Relaxed structures: Pnna BiNbO4(110) on P63/mmc BN(0001)

1 cell of BiNbO4(110) on 12 of BN(0001), with [001] along [11-20]; the film is strained by +0.5% and +0.2% in the plane and +0.0% along its normal. The learned potential PET-MAD placed the film on the substrate, for up to three pairs of terminations. DFT then relaxed up to 6 Å on each side of the interface, with the rest of the substrate held and the rest of the film rigid, and the same atoms of each slab alone.

The interface (72 B, 16 Bi, 72 N, 16 Nb and 64 O atoms), relaxed in r2SCAN+rVV10:
240
Lattice="-5.0046 0 0 0 -13.0023 0 0 0 53.76" pbc="T T F"
N -3.737 -12.28 6.682
N -1.235 -12.28 6.682
B -4.988 -11.557 6.682
B -2.486 -11.557 6.682
N -4.988 -10.113 6.682
N -2.486 -10.113 6.682
B -3.737 -9.39 6.682
B -1.234 -9.39 6.682
N -3.737 -7.946 6.682
N -1.235 -7.946 6.682
B -4.988 -7.223 6.682
B -2.486 -7.223 6.682
N -4.988 -5.779 6.682
N -2.486 -5.779 6.682
B -3.737 -5.056 6.682
B -1.234 -5.056 6.682
N -3.737 -3.611 6.682
N -1.235 -3.611 6.682
B -4.988 -2.889 6.682
B -2.486 -2.889 6.682
N -4.988 -1.444 6.682
N -2.486 -1.444 6.682
B -3.737 -0.722 6.682
B -1.234 -0.722 6.682
B -3.763 -12.289 10.005
B -1.261 -12.289 10.005
N -2.512 -11.567 10.005
N -0.01 -11.567 10.005
B -2.512 -10.122 10.005
B -0.01 -10.122 10.005
N -3.763 -9.4 10.005
N -1.261 -9.4 10.005
B -3.763 -7.955 10.005
B -1.261 -7.955 10.005
N -2.512 -7.233 10.005
N -0.01 -7.233 10.005
B -2.512 -5.788 10.005
B -0.01 -5.788 10.005
N -3.763 -5.066 10.005
N -1.261 -5.066 10.005
B -3.763 -3.621 10.005
B -1.261 -3.621 10.005
N -2.512 -2.898 10.005
N -0.01 -2.898 10.005
B -2.512 -1.454 10.005
B -0.01 -1.454 10.005
N -3.763 -0.732 10.005
N -1.261 -0.732 10.005
N -3.753 -12.28 13.374
N -1.251 -12.28 13.374
B -2.502 -11.558 13.374
B 0 -11.558 13.374
N -2.502 -10.113 13.374
N 0 -10.113 13.374
B -3.753 -9.39 13.374
B -1.251 -9.39 13.374
N -3.753 -7.946 13.374
N -1.251 -7.946 13.374
B -2.502 -7.223 13.374
B 0 -7.223 13.374
N -2.502 -5.779 13.374
N 0 -5.779 13.374
B -3.753 -5.056 13.374
B -1.251 -5.056 13.374
N -3.753 -3.612 13.374
N -1.251 -3.612 13.374
B -2.502 -2.889 13.374
B 0 -2.889 13.374
N -2.502 -1.445 13.374
N 0 -1.445 13.374
B -3.753 -0.722 13.374
B -1.251 -0.722 13.374
B -3.753 -12.28 16.61
B -1.251 -12.28 16.61
N -2.502 -11.558 16.61
N 0 -11.558 16.61
B -2.502 -10.113 16.61
B 0 -10.113 16.61
N -3.753 -9.39 16.61
N -1.251 -9.39 16.61
B -3.753 -7.946 16.61
B -1.251 -7.946 16.61
N -2.502 -7.223 16.61
N 0 -7.223 16.61
B -2.502 -5.779 16.61
B 0 -5.779 16.61
N -3.753 -5.056 16.61
N -1.251 -5.056 16.61
B -3.753 -3.612 16.61
B -1.251 -3.612 16.61
N -2.502 -2.889 16.61
N 0 -2.889 16.61
B -2.502 -1.445 16.61
B 0 -1.445 16.61
N -3.753 -0.722 16.61
N -1.251 -0.722 16.61
N -2.51 -10.119 19.839
N -0.008 -10.118 19.84
B -3.761 -9.395 19.829
B -1.259 -9.396 19.829
N -3.763 -7.951 19.812
N -1.261 -7.952 19.812
B -2.511 -7.229 19.822
B -0.01 -7.229 19.823
N -2.513 -5.783 19.844
N -0.011 -5.783 19.843
N -3.762 -12.285 19.898
N -1.26 -12.285 19.897
B -2.511 -11.562 19.878
B -0.009 -11.562 19.877
B -3.764 -5.061 19.861
B -1.262 -5.062 19.861
N -3.764 -3.616 19.899
N -1.261 -3.617 19.899
B -2.512 -2.895 19.911
B -0.01 -2.894 19.91
N -2.511 -1.45 19.925
N -0.009 -1.449 19.925
B -3.762 -0.727 19.917
B -1.26 -0.727 19.918
N -0.036 -7.248 22.927
N -3.79 -9.418 23.042
N -1.287 -9.418 23.035
B -3.788 -7.973 23.008
B -1.284 -7.974 22.976
N -2.535 -7.25 22.992
B -2.539 -10.136 23.106
B -0.036 -10.135 23.099
B -2.535 -5.817 23.104
B -0.035 -5.817 23.062
B -3.788 -12.306 23.235
B -1.286 -12.306 23.239
N -2.538 -11.586 23.198
N -0.035 -11.583 23.212
N -3.789 -5.092 23.184
N -1.284 -5.09 23.162
B -1.285 -3.644 23.246
B -3.787 -3.643 23.258
N -2.535 -2.924 23.28
N -0.034 -2.922 23.287
B -2.536 -1.478 23.303
B -0.034 -1.475 23.306
N -3.786 -0.752 23.309
N -1.286 -0.751 23.306
O -4.12 -7.711 25.514
O -2.237 -10.03 26.007
O -1.649 -6.977 26.323
Bi -4.853 -5.894 26.505
Nb -2.843 -8.339 26.687
O -3.495 -3.692 26.915
Bi -2.962 -11.565 27.213
O -4.089 -9.872 27.854
O -3.923 -7.117 27.969
O -2.081 -1.472 28.297
O -1.703 -8.673 28.445
O -1.337 -11.48 28.505
Nb -2.892 -3.233 28.51
O -1.42 -4.373 28.844
Nb -0.459 -9.745 29.27
O -3.963 -4.972 29.548
O -4.326 -2.489 29.624
Bi -0.721 -0.629 29.674
Bi -2.941 -6.803 29.937
O -4.168 -11.113 30.306
O -4.618 -8.323 30.285
Nb -0.334 -4.074 30.636
O -1.596 -10.03 30.908
O -1.445 -2.406 30.937
O -2.13 -12.857 31.223
O -1.566 -5.246 31.458
Nb -2.951 -11.123 31.691
O -4.136 -3.97 32.05
O -3.731 -6.711 32.115
Bi -0.245 -8.173 32.47
Bi -2.748 -1.67 32.467
O -3.724 -9.632 32.82
O -4.136 -12.374 32.884
Nb -2.893 -5.3 33.242
O -1.664 -11.176 33.478
O -2.067 -3.539 33.662
O -1.222 -1.048 33.831
O -1.624 -6.418 34.008
Nb -0.391 -12.29 34.246
O -4.157 -5.223 34.601
O -4.563 -7.958 34.673
Bi -3.041 -9.419 35.022
Bi -0.538 -2.917 35.021
O -4.569 -10.873 35.37
O -4.155 -0.61 35.44
Nb -0.392 -6.544 35.798
O -1.626 -12.418 36.03
O -1.223 -4.785 36.209
O -2.063 -2.293 36.385
O -1.662 -7.66 36.568
Nb -2.894 -0.534 36.801
O -3.731 -9.2 37.224
O -4.136 -6.46 37.158
Bi -0.245 -10.663 37.578
Bi -2.748 -4.16 37.575
O -3.724 -12.122 37.929
O -4.136 -1.862 37.993
Nb -2.893 -7.79 38.35
O -1.664 -0.664 38.586
O -2.067 -6.029 38.77
O -1.222 -3.538 38.94
O -1.624 -8.908 39.117
Nb -0.391 -1.778 39.354
O -4.157 -7.713 39.71
O -4.563 -10.448 39.781
Bi -3.041 -11.909 40.13
Bi -0.538 -5.407 40.13
O -4.155 -3.1 40.548
O -4.569 -0.361 40.479
Nb -0.392 -9.034 40.907
O -1.73 -1.851 41.166
O -1.172 -7.236 41.349
O -1.743 -10.091 41.653
O -1.793 -4.642 41.728
Nb -2.96 -3.033 41.943
O -3.706 -11.759 42.276
O -4.176 -9.015 42.289
Bi -0.31 -0.251 42.696
O -4.042 -4.684 42.839
Bi -2.609 -6.634 42.871
O -4.323 -2.166 43.099
Nb -2.838 -10.4 43.383
O -1.914 -2.714 43.867
Nb -0.439 -4.033 43.983
O -1.534 -11.454 44.055
O -1.978 -8.653 44.067
O -1.298 -5.719 44.263
O -4.208 -12.994 44.586
O -4.171 -10.312 44.799
Bi -0.386 -8.688 45.462
O -4.705 -3.723 45.542
Bi -3.16 -1.59 45.532
Nb -0.307 -11.947 45.987
O -1.539 -0.358 46.039
O -1.09 -10.244 46.583
O -4.173 -12.489 47.191

The strained slab of Pnna BiNbO4(110) alone (16 Bi, 16 Nb and 64 O atoms), relaxed in r2SCAN+rVV10:
96
Lattice="-5.0046 0 0 0 -13.0023 0 0 0 35.84" pbc="T T F"
O -4.032 -7.712 6.987
O -2.362 -10.172 7.672
O -1.562 -7.208 7.949
Bi -4.869 -5.993 8.024
Nb -2.896 -8.43 8.268
O -3.623 -3.775 8.579
Bi -3.115 -11.622 8.964
O -4.221 -9.879 9.497
O -3.935 -7.142 9.511
O -2.204 -1.534 9.968
O -1.838 -8.76 10.096
O -1.442 -11.539 10.195
Nb -3.025 -3.293 10.172
O -1.57 -4.423 10.539
Nb -0.579 -9.789 10.927
O -4.122 -5.051 11.206
O -4.452 -2.557 11.287
Bi -0.84 -0.692 11.346
Bi -3.07 -6.853 11.575
O -4.249 -11.147 11.945
O -4.756 -8.333 11.915
Nb -0.463 -4.14 12.309
O -1.695 -10.076 12.588
O -1.558 -2.459 12.614
O -2.251 -12.91 12.886
O -1.69 -5.315 13.126
Nb -3.058 -11.171 13.356
O -4.254 -4.023 13.713
O -3.849 -6.764 13.778
Bi -0.363 -8.226 14.133
Bi -2.866 -1.723 14.13
O -4.255 -12.428 14.547
O -3.842 -9.686 14.483
Nb -3.012 -5.353 14.905
O -1.782 -11.229 15.141
O -2.186 -3.593 15.325
O -1.341 -1.102 15.494
O -1.742 -6.471 15.672
Nb -0.51 -12.343 15.909
O -4.681 -8.012 16.336
O -4.275 -5.276 16.264
Bi -3.159 -9.472 16.685
Bi -0.657 -2.97 16.684
O -4.687 -10.927 17.033
O -4.273 -0.663 17.103
Nb -0.511 -6.598 17.461
O -1.745 -12.472 17.694
O -1.341 -4.838 17.872
O -2.181 -2.346 18.048
O -1.781 -7.714 18.231
Nb -3.013 -0.587 18.464
O -4.254 -6.513 18.821
O -3.849 -9.254 18.887
Bi -0.363 -10.716 19.242
Bi -2.866 -4.213 19.238
O -3.842 -12.175 19.592
O -4.255 -1.915 19.656
Nb -3.012 -7.843 20.014
O -1.782 -0.717 20.249
O -2.186 -6.082 20.433
O -1.341 -3.591 20.603
O -1.742 -8.961 20.78
Nb -0.51 -1.831 21.017
O -4.681 -10.501 21.445
O -4.275 -7.766 21.373
Bi -3.159 -11.962 21.793
Bi -0.657 -5.46 21.793
O -4.687 -0.414 22.142
O -4.273 -3.153 22.211
Nb -0.511 -9.087 22.57
O -1.848 -1.904 22.829
O -1.29 -7.289 23.012
O -1.862 -10.144 23.316
O -1.911 -4.695 23.391
Nb -3.079 -3.086 23.606
O -3.824 -11.812 23.939
O -4.295 -9.069 23.952
Bi -0.429 -0.304 24.359
Bi -2.728 -6.687 24.534
O -4.16 -4.737 24.502
O -4.442 -2.219 24.762
Nb -2.957 -10.454 25.046
O -2.032 -2.767 25.53
Nb -0.558 -4.086 25.646
O -1.653 -11.508 25.718
O -2.097 -8.706 25.73
O -1.417 -5.772 25.926
O -4.326 -0.045 26.249
O -4.29 -10.366 26.462
Bi -0.505 -8.741 27.125
O -4.824 -3.776 27.205
Bi -3.279 -1.643 27.196
Nb -0.425 -12.001 27.65
O -1.657 -0.411 27.702
O -1.209 -10.297 28.246
O -4.292 -12.542 28.854

The interface (72 B, 16 Bi, 72 N, 16 Nb and 64 O atoms), relaxed in r2SCAN+rVV10:
240
Lattice="-5.0046 0 0 0 -13.0023 0 0 0 53.76" pbc="T T F"
N -3.737 -12.28 6.957
N -1.235 -12.28 6.957
B -4.988 -11.557 6.957
B -2.486 -11.557 6.957
N -4.988 -10.113 6.957
N -2.486 -10.113 6.957
B -3.737 -9.39 6.957
B -1.234 -9.39 6.957
N -3.737 -7.946 6.957
N -1.235 -7.946 6.957
B -4.988 -7.223 6.957
B -2.486 -7.223 6.957
N -4.988 -5.779 6.957
N -2.486 -5.779 6.957
B -3.737 -5.056 6.957
B -1.234 -5.056 6.957
N -3.737 -3.611 6.957
N -1.235 -3.611 6.957
B -4.988 -2.889 6.957
B -2.486 -2.889 6.957
N -4.988 -1.444 6.957
N -2.486 -1.444 6.957
B -3.737 -0.722 6.957
B -1.234 -0.722 6.957
B -3.763 -12.289 10.28
B -1.261 -12.289 10.28
N -2.512 -11.567 10.28
N -0.01 -11.567 10.28
B -2.512 -10.122 10.28
B -0.01 -10.122 10.28
N -3.763 -9.4 10.28
N -1.261 -9.4 10.28
B -3.763 -7.955 10.28
B -1.261 -7.955 10.28
N -2.512 -7.233 10.28
N -0.01 -7.233 10.28
B -2.512 -5.788 10.28
B -0.01 -5.788 10.28
N -3.763 -5.066 10.28
N -1.261 -5.066 10.28
B -3.763 -3.621 10.28
B -1.261 -3.621 10.28
N -2.512 -2.898 10.28
N -0.01 -2.898 10.28
B -2.512 -1.454 10.28
B -0.01 -1.454 10.28
N -3.763 -0.732 10.28
N -1.261 -0.732 10.28
N -3.753 -12.28 13.649
N -1.251 -12.28 13.649
B -2.502 -11.558 13.649
B 0 -11.558 13.649
N -2.502 -10.113 13.649
N 0 -10.113 13.649
B -3.753 -9.39 13.649
B -1.251 -9.39 13.649
N -3.753 -7.946 13.649
N -1.251 -7.946 13.649
B -2.502 -7.223 13.649
B 0 -7.223 13.649
N -2.502 -5.779 13.649
N 0 -5.779 13.649
B -3.753 -5.056 13.649
B -1.251 -5.056 13.649
N -3.753 -3.612 13.649
N -1.251 -3.612 13.649
B -2.502 -2.889 13.649
B 0 -2.889 13.649
N -2.502 -1.445 13.649
N 0 -1.445 13.649
B -3.753 -0.722 13.649
B -1.251 -0.722 13.649
B -3.753 -12.28 16.885
B -1.251 -12.28 16.885
N -2.502 -11.558 16.885
N 0 -11.558 16.885
B -2.502 -10.113 16.885
B 0 -10.113 16.885
N -3.753 -9.39 16.885
N -1.251 -9.39 16.885
B -3.753 -7.946 16.885
B -1.251 -7.946 16.885
N -2.502 -7.223 16.885
N 0 -7.223 16.885
B -2.502 -5.779 16.885
B 0 -5.779 16.885
N -3.753 -5.056 16.885
N -1.251 -5.056 16.885
B -3.753 -3.612 16.885
B -1.251 -3.612 16.885
N -2.502 -2.889 16.885
N 0 -2.889 16.885
B -2.502 -1.445 16.885
B 0 -1.445 16.885
N -3.753 -0.722 16.885
N -1.251 -0.722 16.885
N -3.749 -12.229 20.134
N -1.251 -12.228 20.135
B -5.002 -11.509 20.143
B -2.5 -11.502 20.145
B -5.002 -2.843 20.145
B -2.5 -2.836 20.143
N -5.003 -1.397 20.126
N -2.5 -1.39 20.128
B -3.753 -0.672 20.126
B -1.247 -0.671 20.126
N -5.003 -10.065 20.168
N -2.5 -10.058 20.166
B -3.753 -9.339 20.179
B -1.247 -9.338 20.179
N -3.749 -7.895 20.204
N -1.251 -7.894 20.2
B -5.002 -7.174 20.203
B -2.5 -7.168 20.201
N -5.003 -5.731 20.19
N -2.499 -5.724 20.198
B -3.754 -5.006 20.185
B -1.246 -5.005 20.178
N -3.749 -3.561 20.153
N -1.251 -3.561 20.153
N -2.502 -2.808 23.333
N -0.002 -2.807 23.275
B -5.003 -1.365 23.323
B -2.503 -1.365 23.337
B -3.756 -12.194 23.398
B -1.252 -12.197 23.412
N -2.503 -11.478 23.39
N -0.002 -11.469 23.428
B -2.501 -10.038 23.44
B -0.003 -10.025 23.439
N -1.255 -9.306 23.442
B -3.756 -3.531 23.357
B -1.248 -3.511 23.446
N -3.751 -0.638 23.361
N -1.252 -0.643 23.382
N -3.751 -9.305 23.478
B -3.767 -7.857 23.523
N -3.736 -4.961 23.47
B -1.241 -7.864 23.552
N -0.004 -7.144 23.576
B -2.511 -5.68 23.611
N -2.504 -7.14 23.652
N -1.267 -4.937 23.792
B -4.954 -5.692 23.903
O -4.736 -5.709 25.614
O -0.664 -2.903 25.987
Nb -1.069 -4.703 26.34
O -1.885 -12.169 26.368
O -2.024 -9.373 26.484
Bi -3.523 -7.955 26.773
O -2.032 -6.401 27.071
O -2.886 -3.847 27.076
Bi -1.334 -1.178 27.2
Nb -1.354 -10.786 27.545
O -0.1 -12.441 27.969
O -0.363 -4.632 28.116
O -4.832 -9.706 28.193
O -4.532 -1.88 28.299
Nb -3.756 -3.626 28.644
O -3.009 -8.045 28.932
O -2.467 -10.915 29.014
Bi -1.472 -6.586 29.295
Bi -3.852 -0.039 29.496
O -3.05 -5.186 29.663
O -2.385 -2.517 29.651
Nb -3.857 -9.47 30.07
O -4.905 -3.507 30.511
O -4.66 -11.207 30.559
O -0.549 -0.671 30.699
O -0.115 -8.369 30.842
Nb -1.26 -2.458 31.166
O -2.589 -9.533 31.467
O -2.184 -6.793 31.533
Bi -1.201 -11.833 31.884
Bi -3.703 -5.33 31.887
O -2.177 -3.871 32.238
O -2.589 -1.129 32.301
Nb -1.346 -8.203 32.659
O -0.117 -2.327 32.895
O -0.52 -9.964 33.079
O -4.68 -12.455 33.249
O -0.077 -7.085 33.426
Nb -3.849 -1.213 33.663
O -2.61 -8.28 34.019
O -3.016 -5.545 34.09
Bi -3.996 -10.586 34.438
Bi -1.494 -4.084 34.439
O -3.022 -2.63 34.788
O -2.608 -12.893 34.857
Nb -3.85 -6.959 35.215
O -0.079 -1.085 35.448
O -4.68 -8.719 35.627
O -0.516 -11.211 35.803
O -0.115 -5.843 35.986
Nb -1.347 -12.969 36.218
O -2.589 -7.043 36.576
O -2.184 -4.303 36.641
Bi -1.201 -9.343 36.993
Bi -3.703 -2.841 36.996
O -2.177 -1.381 37.346
O -2.589 -11.642 37.41
Nb -1.346 -5.713 37.768
O -0.117 -12.84 38.004
O -0.52 -7.474 38.188
O -4.68 -9.965 38.357
O -0.077 -4.595 38.535
Nb -3.849 -11.726 38.772
O -2.61 -5.791 39.127
O -3.016 -3.055 39.199
Bi -3.996 -8.097 39.547
Bi -1.494 -1.595 39.548
O -3.022 -0.14 39.896
O -2.608 -10.403 39.966
Nb -3.85 -4.469 40.324
O -0.075 -11.546 40.59
O -4.644 -6.234 40.714
O -0.54 -8.716 40.884
O -0.127 -3.307 41.036
Nb -1.341 -10.466 41.356
O -2.673 -4.491 41.745
O -2.174 -1.843 41.746
Bi -1.321 -6.882 41.95
Bi -3.732 -0.442 42.175
O -2.74 -9.012 42.442
O -2.224 -11.912 42.47
Nb -1.308 -3.306 42.803
O -0.496 -5.004 43.073
O -0.397 -10.257 43.247
O -0.089 -7.502 43.492
O -0.099 -2.107 43.677
Nb -3.864 -9.187 43.898
Bi -3.793 -5.838 44.309
O -3.068 -0.66 44.265
O -2.344 -3.359 44.355
Bi -1.705 -12.03 44.576
O -3.198 -10.654 44.915
O -3.355 -7.88 45.146
Nb -3.906 -2.5 45.209
O -4.507 -4.286 45.599
O -4.001 -1.666 46.707

The strained slab of Pnna BiNbO4(110) alone (16 Bi, 16 Nb and 64 O atoms), relaxed in r2SCAN+rVV10:
96
Lattice="-5.0046 0 0 0 -13.0023 0 0 0 35.84" pbc="T T F"
O -1.224 -4.63 6.966
O -4.751 -7.054 7.921
Nb -0.801 -5.578 8.348
O -1.783 -10.363 8.507
Bi -1.089 -1.582 8.87
Bi -3.415 -8.402 8.953
O -2.228 -6.478 9.27
O -2.308 -3.235 9.539
O -4.677 -12.188 9.702
O -4.832 -4.598 9.689
O -2.055 -0.084 9.888
Nb -1.112 -10.996 10.013
O -4.641 -1.887 10.338
O -4.962 -9.406 10.384
Nb -3.649 -3.576 10.809
O -2.924 -8.102 11.143
O -2.534 -10.873 11.312
Bi -3.655 -0.049 11.37
Bi -1.47 -6.643 11.566
O -3.014 -5.141 11.815
O -2.643 -2.356 12.03
Nb -3.862 -9.472 12.294
O -0.052 -3.553 12.444
O -4.887 -11.091 12.518
O -0.592 -0.661 12.879
O -0.111 -8.261 13.026
Nb -1.245 -2.378 13.306
O -2.589 -9.511 13.642
O -2.184 -6.77 13.707
Bi -1.201 -11.81 14.059
Bi -3.703 -5.308 14.062
O -2.177 -3.849 14.412
O -2.589 -1.107 14.476
Nb -1.346 -8.181 14.834
O -0.117 -2.305 15.07
O -0.52 -9.941 15.254
O -4.68 -12.432 15.423
O -0.077 -7.063 15.6
Nb -3.849 -1.191 15.837
O -2.609 -8.258 16.193
O -3.016 -5.522 16.265
Bi -3.996 -10.564 16.613
Bi -1.494 -4.062 16.614
O -2.608 -12.871 17.031
O -3.022 -2.607 16.962
Nb -3.85 -6.936 17.39
O -0.079 -1.062 17.622
O -4.68 -8.696 17.801
O -0.515 -11.188 17.977
O -0.115 -5.82 18.16
Nb -1.347 -12.947 18.393
O -2.589 -7.021 18.75
O -2.184 -4.28 18.816
Bi -1.201 -9.321 19.167
Bi -3.703 -2.818 19.17
O -2.177 -1.359 19.521
O -2.589 -11.619 19.584
Nb -1.346 -5.691 19.942
O -0.117 -12.817 20.178
O -0.52 -7.452 20.362
O -4.68 -9.943 20.532
O -0.077 -4.573 20.709
Nb -3.849 -11.703 20.946
O -2.609 -5.768 21.302
O -3.016 -3.032 21.373
Bi -3.996 -8.074 21.721
Bi -1.494 -1.572 21.722
O -2.608 -10.381 22.14
O -3.022 -0.117 22.071
Nb -3.85 -4.447 22.498
O -0.075 -11.523 22.764
O -4.644 -6.211 22.888
O -0.54 -8.693 23.058
O -0.126 -3.284 23.211
Nb -1.34 -10.444 23.53
O -2.672 -4.469 23.919
O -2.174 -1.821 23.92
Bi -1.321 -6.86 24.124
Bi -3.731 -0.419 24.35
O -2.224 -11.889 24.644
O -2.74 -8.99 24.616
Nb -1.308 -3.284 24.977
O -0.496 -4.981 25.247
O -0.396 -10.235 25.421
O -0.089 -7.479 25.666
O -0.099 -2.085 25.852
Nb -3.864 -9.164 26.072
O -3.068 -0.637 26.44
Bi -3.793 -5.816 26.484
O -2.344 -3.337 26.529
Bi -1.705 -12.008 26.751
O -3.198 -10.632 27.089
O -3.355 -7.857 27.32
Nb -3.906 -2.478 27.383
O -4.507 -4.263 27.773
O -4.001 -1.644 28.881
